Relaxed structures from a DFT study of cyclo[CH(SiH2)CHCHCHCH] adsorbed on Mo/Si-terminated tetragonal MoSi2(110)

They can include metastable forms and reference structures, such as a clean host or a free molecule. Learned potentials proposed many of the starting structures, and made any amorphous part.

A slab (C5H7Mo28Si57), relaxed in rev-vdW-DF2 with the first 42 atoms held:
97
Lattice="12.0174 0 0 -6.0044 10.4182 0 0 0 25" pbc="T T F"
Si 10.746 0.245 6
Mo 8.155 0.744 6
Si 5.564 1.243 6
Si 3.021 1.733 6
Mo 0.43 2.232 6
Si 9.857 2.732 6
Si 7.314 3.222 6
Mo 4.723 3.721 6
Si 2.132 4.22 6
Si -0.411 4.71 6
Mo -3.002 5.209 6
Si 6.424 5.708 6
Si 3.881 6.198 6
Mo 1.29 6.697 6
Si -1.301 7.197 6
Si -3.844 7.686 6
Mo 5.583 8.186 6
Si 2.992 8.685 6
Si 0.449 9.175 6
Mo -2.142 9.674 6
Si -4.733 10.173 6
Mo 0 0 8.274
Si 9.426 0.499 8.274
Si 6.884 0.989 8.274
Mo 4.293 1.488 8.274
Si 1.702 1.988 8.274
Si -0.841 2.477 8.274
Mo 8.585 2.977 8.274
Si 5.994 3.476 8.274
Si 3.451 3.966 8.274
Mo 0.86 4.465 8.274
Si -1.731 4.964 8.274
Si 7.744 5.454 8.274
Mo 5.153 5.953 8.274
Si 2.562 6.452 8.274
Si 0.019 6.942 8.274
Mo -2.572 7.441 8.274
Si 6.854 7.941 8.274
Si 4.312 8.431 8.274
Mo 1.721 8.93 8.274
Si -0.871 9.429 8.274
Si -3.413 9.919 8.274
Mo 8.154 0.725 10.493
Si 5.571 1.248 10.549
Mo 0.426 2.234 10.509
Mo 4.725 3.735 10.518
Mo 1.288 6.696 10.501
Si 2.986 8.679 10.549
Si 0.444 9.176 10.547
Mo -2.14 9.687 10.502
Si 10.741 0.243 10.565
Si 3.017 1.746 10.557
Si 9.855 2.717 10.572
Si 7.312 3.205 10.566
Si 2.135 4.216 10.565
Si -0.41 4.712 10.573
Mo -2.99 5.227 10.648
Si 6.434 5.712 10.567
Si 3.858 6.199 10.555
Si -1.293 7.213 10.577
Si -3.827 7.694 10.567
Mo 5.58 8.174 10.553
Si -4.732 10.188 10.563
Mo -0.001 0.01 12.723
Mo 4.301 1.518 12.692
Mo 8.561 2.857 12.701
Mo 0.873 4.459 12.702
Mo 5.143 5.957 12.742
Mo 1.7 8.906 12.691
Si 9.398 0.454 12.804
Si 6.885 0.951 12.793
Si 1.68 1.995 12.818
Si -0.829 2.455 12.82
Si 5.972 3.45 12.802
Si 3.47 3.971 12.831
Si 2.508 6.454 12.832
Si 0.012 6.922 12.788
Mo -2.541 7.61 12.809
Si 6.937 8.046 12.782
Si 4.267 8.431 12.79
Si -0.843 9.487 12.785
Si -3.377 9.994 12.79
Si 7.662 5.366 12.903
Si -1.65 4.853 13.006
H 5.136 5.777 14.614
C -2.294 5.329 14.804
C 8.174 5.317 14.796
Si 5.98 7.197 14.808
C -1.966 6.795 14.936
C -3.151 7.545 15.132
H 7.738 4.419 15.267
H -0.982 7.129 15.275
C 7.707 6.623 15.461
H -3.127 8.562 15.528
H -1.847 4.689 15.588
H 5.2 7.918 15.863
H 7.627 6.508 16.563

A slab (C5H7Mo28Si57), relaxed in rev-vdW-DF2 with the first 42 atoms held:
97
Lattice="12.0174 0 0 -6.0044 10.4182 0 0 0 25" pbc="T T F"
Si 10.746 0.245 6
Mo 8.155 0.744 6
Si 5.564 1.243 6
Si 3.021 1.733 6
Mo 0.43 2.232 6
Si 9.857 2.732 6
Si 7.314 3.222 6
Mo 4.723 3.721 6
Si 2.132 4.22 6
Si -0.411 4.71 6
Mo -3.002 5.209 6
Si 6.424 5.708 6
Si 3.881 6.198 6
Mo 1.29 6.697 6
Si -1.301 7.197 6
Si -3.844 7.686 6
Mo 5.583 8.186 6
Si 2.992 8.685 6
Si 0.449 9.175 6
Mo -2.142 9.674 6
Si -4.733 10.173 6
Mo 0 0 8.274
Si 9.426 0.499 8.274
Si 6.884 0.989 8.274
Mo 4.293 1.488 8.274
Si 1.702 1.988 8.274
Si -0.841 2.477 8.274
Mo 8.585 2.977 8.274
Si 5.994 3.476 8.274
Si 3.451 3.966 8.274
Mo 0.86 4.465 8.274
Si -1.731 4.964 8.274
Si 7.744 5.454 8.274
Mo 5.153 5.953 8.274
Si 2.562 6.452 8.274
Si 0.019 6.942 8.274
Mo -2.572 7.441 8.274
Si 6.854 7.941 8.274
Si 4.312 8.431 8.274
Mo 1.721 8.93 8.274
Si -0.871 9.429 8.274
Si -3.413 9.919 8.274
Si 10.772 0.244 10.533
Mo 8.154 0.754 10.544
Si 5.55 1.25 10.545
Mo 0.435 2.223 10.524
Mo 4.721 3.724 10.51
Mo 9.011 5.19 10.539
Mo 1.289 6.699 10.507
Mo 5.588 8.201 10.522
Mo -2.141 9.672 10.516
Si 3.014 1.737 10.566
Si 9.869 2.732 10.558
Si 7.296 3.228 10.574
Si 2.135 4.229 10.565
Si -0.412 4.714 10.576
Si 6.426 5.71 10.577
Si 3.881 6.199 10.566
Si -1.304 7.194 10.567
Si -3.845 7.681 10.57
Si 2.99 8.673 10.573
Si 0.441 9.168 10.581
Si -4.723 10.174 10.585
Si 9.488 0.407 12.684
Mo 4.28 1.5 12.702
Mo 0.867 4.477 12.715
Mo 5.152 5.971 12.717
Mo -2.579 7.431 12.72
Mo 1.719 8.94 12.739
Mo 12.006 0.013 12.819
Si 6.809 0.964 12.763
Si 1.704 2.038 12.835
Si -0.8 2.51 12.8
Mo 8.599 2.932 12.773
Si 5.939 3.498 12.85
Si 3.473 3.966 12.826
Si 2.536 6.48 12.822
Si 0.044 6.948 12.81
Si 6.834 7.951 12.82
Si 4.336 8.381 12.84
Si -3.371 9.904 12.823
Si -1.755 4.985 12.864
Si 7.771 5.436 12.867
Si -0.921 9.435 12.865
H 8.644 2.932 14.63
Si 8.472 1.221 14.693
C 11.442 0.865 15.173
C 6.117 10.036 15.23
H -0.056 1.812 15.315
H -4.824 9.95 15.383
C 10.053 0.684 15.731
H 7.37 1.083 15.705
C 5.171 9.05 15.754
H 5.396 7.989 15.867
C 3.989 9.647 16.063
H 3.098 9.143 16.44
H 9.927 1.335 16.62

A slab (C5H7Mo28Si57), relaxed in rev-vdW-DF2 with the first 42 atoms held:
97
Lattice="12.0174 0 0 -6.0044 10.4182 0 0 0 25" pbc="T T F"
Si 10.746 0.245 6
Mo 8.155 0.744 6
Si 5.564 1.243 6
Si 3.021 1.733 6
Mo 0.43 2.232 6
Si 9.857 2.732 6
Si 7.314 3.222 6
Mo 4.723 3.721 6
Si 2.132 4.22 6
Si -0.411 4.71 6
Mo -3.002 5.209 6
Si 6.424 5.708 6
Si 3.881 6.198 6
Mo 1.29 6.697 6
Si -1.301 7.197 6
Si -3.844 7.686 6
Mo 5.583 8.186 6
Si 2.992 8.685 6
Si 0.449 9.175 6
Mo -2.142 9.674 6
Si -4.733 10.173 6
Mo 0 0 8.274
Si 9.426 0.499 8.274
Si 6.884 0.989 8.274
Mo 4.293 1.488 8.274
Si 1.702 1.988 8.274
Si -0.841 2.477 8.274
Mo 8.585 2.977 8.274
Si 5.994 3.476 8.274
Si 3.451 3.966 8.274
Mo 0.86 4.465 8.274
Si -1.731 4.964 8.274
Si 7.744 5.454 8.274
Mo 5.153 5.953 8.274
Si 2.562 6.452 8.274
Si 0.019 6.942 8.274
Mo -2.572 7.441 8.274
Si 6.854 7.941 8.274
Si 4.312 8.431 8.274
Mo 1.721 8.93 8.274
Si -0.871 9.429 8.274
Si -3.413 9.919 8.274
Mo 8.161 0.755 10.499
Mo 0.441 2.237 10.512
Mo 4.732 3.718 10.516
Si -0.38 4.713 10.531
Mo -3.002 5.227 10.546
Mo 5.573 8.187 10.508
Mo -2.146 9.661 10.526
Si 10.743 0.243 10.56
Si 5.572 1.241 10.556
Si 3.023 1.727 10.569
Si 9.861 2.726 10.552
Si 7.315 3.222 10.575
Si 2.146 4.2 10.578
Si 6.411 5.717 10.555
Si 3.871 6.195 10.561
Mo 1.284 6.669 10.585
Si -1.293 7.2 10.587
Si -3.872 7.701 10.551
Si 2.992 8.693 10.566
Si 0.449 9.18 10.57
Si -4.732 10.17 10.57
Mo -0.003 0.014 12.71
Mo 4.309 1.472 12.703
Mo 8.624 3.011 12.72
Si -1.638 4.907 12.685
Mo 5.125 5.952 12.701
Mo -2.616 7.436 12.749
Mo 1.728 8.994 12.7
Si 9.405 0.521 12.807
Si 6.934 1.043 12.803
Si 1.693 1.953 12.823
Si -0.814 2.426 12.778
Si 5.964 3.473 12.847
Si 3.51 3.937 12.818
Si 7.69 5.447 12.782
Si 6.777 7.948 12.837
Si 4.328 8.442 12.838
Si -0.896 9.466 12.834
Si -3.383 9.933 12.85
Mo 0.882 4.405 12.863
Si 2.561 6.52 12.851
Si -0.052 7.133 13.094
H -2.553 7.519 14.608
Si -2.567 5.822 14.712
C 1.557 5.794 14.782
C 0.241 6.566 14.948
C -0.097 4.209 15.104
C 1.312 4.381 15.064
H 2.49 6.21 15.191
H -0.55 3.259 15.398
H 2.064 3.682 15.432
C -0.778 5.521 15.436
H 0.296 7.445 15.611
H 8.441 5.585 15.795
H -0.902 5.59 16.537

A slab (C5H7Mo28Si57), relaxed in rev-vdW-DF2 with the first 42 atoms held:
97
Lattice="12.0174 0 0 -6.0044 10.4182 0 0 0 25" pbc="T T F"
Si 10.746 0.245 6
Mo 8.155 0.744 6
Si 5.564 1.243 6
Si 3.021 1.733 6
Mo 0.43 2.232 6
Si 9.857 2.732 6
Si 7.314 3.222 6
Mo 4.723 3.721 6
Si 2.132 4.22 6
Si -0.411 4.71 6
Mo -3.002 5.209 6
Si 6.424 5.708 6
Si 3.881 6.198 6
Mo 1.29 6.697 6
Si -1.301 7.197 6
Si -3.844 7.686 6
Mo 5.583 8.186 6
Si 2.992 8.685 6
Si 0.449 9.175 6
Mo -2.142 9.674 6
Si -4.733 10.173 6
Mo 0 0 8.274
Si 9.426 0.499 8.274
Si 6.884 0.989 8.274
Mo 4.293 1.488 8.274
Si 1.702 1.988 8.274
Si -0.841 2.477 8.274
Mo 8.585 2.977 8.274
Si 5.994 3.476 8.274
Si 3.451 3.966 8.274
Mo 0.86 4.465 8.274
Si -1.731 4.964 8.274
Si 7.744 5.454 8.274
Mo 5.153 5.953 8.274
Si 2.562 6.452 8.274
Si 0.019 6.942 8.274
Mo -2.572 7.441 8.274
Si 6.854 7.941 8.274
Si 4.312 8.431 8.274
Mo 1.721 8.93 8.274
Si -0.871 9.429 8.274
Si -3.413 9.919 8.274
Mo 8.16 0.75 10.517
Mo 0.436 2.231 10.505
Mo 4.723 3.72 10.519
Mo 1.289 6.695 10.503
Mo 5.577 8.187 10.501
Mo -2.14 9.666 10.523
Si 10.749 0.246 10.555
Si 5.573 1.24 10.569
Si 3.025 1.731 10.568
Si 9.858 2.725 10.584
Si 7.314 3.219 10.598
Si 2.139 4.217 10.565
Si -0.406 4.711 10.556
Mo 9.005 5.215 10.582
Si 6.415 5.717 10.566
Si 3.865 6.201 10.555
Si -1.291 7.198 10.572
Si -3.849 7.692 10.574
Si 2.993 8.682 10.56
Si 0.448 9.175 10.566
Si -4.723 10.171 10.57
Mo 4.301 1.483 12.716
Mo 0.868 4.459 12.706
Mo 5.131 5.969 12.697
Mo 1.726 8.931 12.708
Mo 6.012 10.413 12.709
Si 9.413 0.442 12.787
Si 6.938 0.976 12.83
Si 1.69 1.975 12.82
Si -0.773 2.464 12.787
Mo 8.628 2.958 12.837
Si 3.473 3.975 12.836
Si -1.695 4.948 12.812
Si 2.531 6.451 12.81
Si 0.068 6.942 12.843
Mo -2.542 7.469 12.797
Si 6.811 7.965 12.791
Si 4.329 8.431 12.814
Si -0.883 9.439 12.826
Si -3.38 9.932 12.848
Si 5.925 3.452 12.852
Si 7.608 5.354 12.874
H -2.378 7.39 14.665
Si 8.321 6.354 14.831
C 8.588 2.572 15.217
H -1.484 3.613 15.193
C 9.446 3.711 15.166
H 8.971 1.554 15.297
H 7.352 7.189 15.614
C 7.364 2.979 15.908
C 8.787 4.846 15.92
H 6.497 2.331 16.045
C 7.473 4.256 16.347
H -2.593 5.179 16.761
H 6.697 4.824 16.859

A slab (C5H7Mo28Si57), relaxed in rev-vdW-DF2 with the first 42 atoms held:
97
Lattice="12.0174 0 0 -6.0044 10.4182 0 0 0 25" pbc="T T F"
Si 10.746 0.245 6
Mo 8.155 0.744 6
Si 5.564 1.243 6
Si 3.021 1.733 6
Mo 0.43 2.232 6
Si 9.857 2.732 6
Si 7.314 3.222 6
Mo 4.723 3.721 6
Si 2.132 4.22 6
Si -0.411 4.71 6
Mo -3.002 5.209 6
Si 6.424 5.708 6
Si 3.881 6.198 6
Mo 1.29 6.697 6
Si -1.301 7.197 6
Si -3.844 7.686 6
Mo 5.583 8.186 6
Si 2.992 8.685 6
Si 0.449 9.175 6
Mo -2.142 9.674 6
Si -4.733 10.173 6
Mo 0 0 8.274
Si 9.426 0.499 8.274
Si 6.884 0.989 8.274
Mo 4.293 1.488 8.274
Si 1.702 1.988 8.274
Si -0.841 2.477 8.274
Mo 8.585 2.977 8.274
Si 5.994 3.476 8.274
Si 3.451 3.966 8.274
Mo 0.86 4.465 8.274
Si -1.731 4.964 8.274
Si 7.744 5.454 8.274
Mo 5.153 5.953 8.274
Si 2.562 6.452 8.274
Si 0.019 6.942 8.274
Mo -2.572 7.441 8.274
Si 6.854 7.941 8.274
Si 4.312 8.431 8.274
Mo 1.721 8.93 8.274
Si -0.871 9.429 8.274
Si -3.413 9.919 8.274
Mo 8.159 0.744 10.517
Si 3.049 1.738 10.528
Mo 0.427 2.244 10.543
Si 9.84 2.74 10.546
Mo 4.724 3.708 10.521
Mo 9.009 5.211 10.51
Mo 1.287 6.679 10.539
Mo 5.583 8.189 10.51
Mo -2.133 9.69 10.526
Si 10.742 0.241 10.585
Si 5.574 1.237 10.577
Si 7.306 3.227 10.56
Si 2.146 4.221 10.572
Si -0.431 4.717 10.571
Si 6.423 5.715 10.564
Si 3.88 6.203 10.575
Si -1.299 7.195 10.577
Si -3.843 7.687 10.563
Si 2.993 8.682 10.569
Si 0.451 9.17 10.577
Si -4.737 10.165 10.565
Mo 0.019 0.025 12.743
Si 1.779 1.911 12.682
Mo 8.561 2.986 12.704
Mo 5.157 5.963 12.718
Mo -2.577 7.451 12.718
Mo 1.726 8.923 12.721
Si 6.923 0.994 12.812
Mo 4.284 1.498 12.824
Si -0.923 2.467 12.762
Si 5.971 3.484 12.812
Si 3.501 4.01 12.842
Mo 0.855 4.417 12.774
Si -1.792 4.98 12.846
Si 7.754 5.46 12.819
Si 6.835 7.958 12.82
Si 4.348 8.451 12.816
Si -0.885 9.4 12.842
Si -3.386 9.88 12.798
Si 9.384 0.499 12.865
Si 2.526 6.455 12.868
Si 0.052 6.933 12.871
H 0.9 4.377 14.619
Si 0.73 2.657 14.695
C 3.393 1.229 15.165
H 3.245 0.158 15.3
C 4.673 1.829 15.251
H 5.601 1.271 15.387
C 2.364 2.19 15.72
H -0.367 2.594 15.721
C 4.487 3.18 15.777
H 5.293 3.903 15.911
C 3.175 3.397 16.059
H 2.753 4.329 16.435
H 1.894 1.735 16.614
